Relaxed crystal structures

CuV2O6 (C2/m), relaxed in r2SCAN+U:
{"group": "C2/m", "cell": {"a": 9.199, "b": 3.511, "c": 6.5, "beta": 109.41}, "sites": [["Cu", "2a", 0, 0, 0], ["V", "4i", 0.1968, 0, 0.6624], ["O", "4i", 0.035, 0, 0.7299], ["O", "4i", 0.3444, 0, 0.8917], ["O", "4i", 0.3042, 0, 0.429]]}
